Relaxed surfaces of MgRh3Tl2O8 (P63/mmc)

Miller indices refer to the conventional cell with roughly a = 6.2 Å, c = 12.8 Å. A slab's termination, or an adsorbate's site, needn't be the most stable one. Unless it was free, the lattice is the bulk crystal's, which may come from another functional.

A (0001) slab (4 Mg, 32 O, 12 Rh and 8 Tl atoms), relaxed in r2SCAN:
56
Lattice="6.0823 0 0 0 10.5349 0 0 0 26.7109" pbc="T T F"
Tl 3.041 3.632 7.498
Tl 3.041 8.811 7.455
O 1.52 4.415 9.348
O 4.562 4.415 9.348
O 3.041 7.165 9.325
O 1.61 9.674 9.303
O 4.473 9.674 9.303
O 3.041 1.842 9.42
O 0 1.928 9.396
O 0 7.094 9.457
Mg 0 0.052 10.125
Rh 0 5.315 10.342
Mg 3.041 5.37 10.324
Rh 3.041 0.05 10.373
Rh 1.498 2.717 10.388
Rh 4.585 2.717 10.388
Rh 1.53 7.974 10.372
Rh 4.552 7.974 10.372
O 1.595 0.973 11.406
O 4.488 0.973 11.406
O 3.041 3.467 11.444
O 0 3.595 11.396
O 1.428 6.254 11.399
O 4.654 6.254 11.399
O 0 8.769 11.394
O 3.041 8.851 11.377
Tl 0 0.048 13.283
Tl 3.041 1.797 13.37
Tl 0 7.064 13.364
Tl 3.041 5.316 13.451
O 1.613 0.993 15.336
O 4.469 0.993 15.336
O 3.041 3.507 15.34
O 1.447 6.246 15.328
O 4.636 6.246 15.328
O 0 8.74 15.289
O 3.041 8.868 15.338
O 0 3.589 15.357
Rh 1.544 7.99 16.346
Rh 4.539 7.99 16.346
Mg 0 0.108 16.41
Rh 3.041 0.054 16.392
Rh 1.511 2.712 16.362
Rh 4.571 2.712 16.362
Rh 0 5.324 16.361
Mg 3.041 5.325 16.609
O 3.041 1.833 17.277
O 0 7.116 17.313
O 3.041 7.202 17.338
O 0 1.904 17.409
O 1.431 4.413 17.431
O 4.651 4.413 17.431
O 1.521 9.689 17.385
O 4.562 9.689 17.385
Tl 0 8.904 19.235
Tl 0 3.549 19.279

A (0001) slab (2 Mg, 16 O, 6 Rh and 4 Tl atoms, net moment 0.2 μB), relaxed in r2SCAN with the first 10 atoms held:
28
Lattice="6.0823 0 0 -3.0412 5.2674 0 0 0 24.6847" pbc="T T F"
Tl 0 0 11.329
Tl 0 3.512 11.329
O 0 1.845 13.355
O -1.443 4.345 13.355
O 1.443 4.345 13.355
O 3.041 1.756 13.457
Mg 0 0 14.407
Rh 3.041 0 14.407
Rh -1.521 2.634 14.407
Rh 1.521 2.634 14.407
O 1.601 0.924 7.439
O 4.481 0.924 7.439
O 3.041 3.419 7.439
O 0 3.512 7.523
Mg 0 0 8.197
Rh 3.041 0.034 8.39
Rh 1.55 2.617 8.39
Rh 4.532 2.617 8.39
O 3.041 1.756 9.437
O 0 1.848 9.46
O -1.441 4.344 9.46
O 1.441 4.344 9.46
O 0 3.512 15.365
O 1.545 0.892 15.525
O 4.537 0.892 15.525
O 3.041 3.483 15.525
Tl 0 0 17.344
Tl 3.041 1.756 17.297
